Relaxed structures: Sr5Si3 on Ge(110)

The contact is strained to fit the semiconductor's face, in one or more orientations, and the learned potential PET-MAD chose the terminations. DFT then relaxed each cell, with the semiconductor's middle held.

A periodic cell with two interfaces (Ge100Si15Sr31), relaxed in r2SCAN:
146
Lattice="8.0266 5.6757 0 -8.0266 5.6757 0 3.5903 -1.6214 41.5054" pbc="T T T"
Ge -2.007 2.838 0
Ge 2.007 2.838 0
Ge -4.013 4.257 0
Ge 0 4.257 0
Ge 4.013 4.257 0
Ge -2.007 8.514 0
Ge 2.007 8.514 0
Ge 0 9.932 0
Ge 2.007 1.419 2.007
Ge -4.013 5.676 2.007
Ge 0 5.676 2.007
Ge 4.013 5.676 2.007
Ge 8.027 5.676 2.007
Ge -2.007 7.095 2.007
Ge 2.007 7.095 2.007
Ge 6.02 7.095 2.007
Ge -2.007 2.838 4.013
Ge 2.007 2.838 4.013
Ge -4.013 4.257 4.013
Ge 0 4.257 4.013
Ge 4.013 4.257 4.013
Ge -2.007 8.514 4.013
Ge 2.007 8.514 4.013
Ge 0 9.932 4.013
Ge 2.007 1.419 6.02
Ge -4.013 5.676 6.02
Ge 0 5.676 6.02
Ge 4.013 5.676 6.02
Ge 8.027 5.676 6.02
Ge -2.007 7.095 6.02
Ge 2.007 7.095 6.02
Ge 6.02 7.095 6.02
Ge 2.018 8.606 7.864
Ge -3.936 4.222 7.954
Ge -2.025 8.518 8.046
Ge -0.009 9.936 7.993
Ge 2.045 2.814 8.095
Ge -0.043 4.263 8.06
Ge 4.025 4.323 8.086
Ge -2.04 2.727 8.16
Ge 1.815 7.238 9.819
Ge 2.182 1.064 9.947
Ge -3.769 5.572 9.954
Ge -0.192 5.937 9.976
Ge 8.191 5.341 10.168
Ge 3.662 5.659 10.219
Ge -2.119 7.396 10.244
Ge 5.133 7.66 10.742
Sr 0.036 2.903 10.841
Ge 1.451 9.106 11.349
Ge -4.129 3.921 11.809
Ge 2.604 1.912 12.317
Ge 2.833 4.379 12.282
Sr 6.199 4.414 12.281
Ge 0.561 5.522 12.403
Ge -1.801 1.948 13.194
Sr -2.522 6.429 13.382
Ge 0.66 7.85 13.456
Si 0.524 1.743 13.726
Sr 3.415 6.705 14.05
Ge -0.474 3.954 14.09
Sr -5.977 4.891 14.172
Si -0.851 8.811 15.04
Sr 2.289 3.072 15.846
Sr -2.74 3.355 16.242
Sr 7.161 6.021 16.349
Sr -0.015 6.002 16.566
Si -4.393 5.916 16.852
Si 3.599 6.089 17.083
Sr 5.464 2.972 17.602
Sr 1.709 8.893 17.606
Si -0.357 3.156 18.28
Sr 1.768 1.036 19.433
Si 7.609 4.336 19.622
Sr -2.568 5.195 19.606
Si -0.386 7.557 19.632
Sr 1.863 5.176 19.651
Sr 5.451 6.718 19.655
Si -0.353 3.112 20.775
Sr 5.414 3.12 21.723
Sr 1.879 8.777 21.685
Si -4.404 5.936 22.438
Sr 7.743 5.981 22.439
Si 3.638 5.937 22.501
Sr -0.367 5.951 22.487
Sr -2.628 3.111 23.215
Sr 1.908 3.117 23.229
Si 7.673 3.083 24.207
Si -0.364 1.938 25.238
Sr 1.787 -0.464 25.332
Si -0.388 4.388 25.266
Sr 5.533 5.213 25.311
Sr -2.605 6.782 25.372
Sr 1.874 6.762 25.387
Si 7.676 3.047 26.713
Sr -2.536 3.216 27.226
Sr 1.756 3.287 27.252
Ge 3.376 0.582 27.837
Si 3.965 6.169 27.85
Sr 7.73 5.727 28.412
Sr -0.512 5.973 28.737
Sr 5.157 3.056 29.107
Sr 2.078 8.523 29.197
Ge -0.408 2.847 29.567
Ge 5.117 7.188 29.801
Ge 2.169 1.647 29.88
Ge 7.623 3.963 31.209
Ge -2.397 5.748 31.284
Ge 1.527 5.711 31.26
Ge 1.71 -0.233 31.467
Ge -4.158 4.032 31.455
Ge 3.297 3.991 31.464
Ge 5.5 5.399 31.476
Ge -0.441 4.205 31.606
Ge 7.615 2.701 33.408
Ge 1.581 6.895 33.44
Ge 1.591 1.192 33.504
Ge 5.608 1.234 33.456
Ge -0.428 2.618 33.478
Ge 3.573 2.631 33.492
Ge 5.58 6.864 33.497
Ge 3.603 8.317 33.47
Ge 1.584 -0.202 35.485
Ge -4.436 4.054 35.485
Ge -0.423 4.054 35.485
Ge 3.59 4.054 35.485
Ge 7.604 4.054 35.485
Ge -2.43 5.473 35.485
Ge 1.584 5.473 35.485
Ge 5.597 5.473 35.485
Ge 1.584 1.216 37.492
Ge 5.597 1.216 37.492
Ge -0.423 2.635 37.492
Ge 3.59 2.635 37.492
Ge 7.604 2.635 37.492
Ge 1.584 6.892 37.492
Ge 5.597 6.892 37.492
Ge 3.59 8.311 37.492
Ge 1.584 -0.202 39.499
Ge -4.436 4.054 39.499
Ge -0.423 4.054 39.499
Ge 3.59 4.054 39.499
Ge 7.604 4.054 39.499
Ge -2.43 5.473 39.499
Ge 1.584 5.473 39.499
Ge 5.597 5.473 39.499
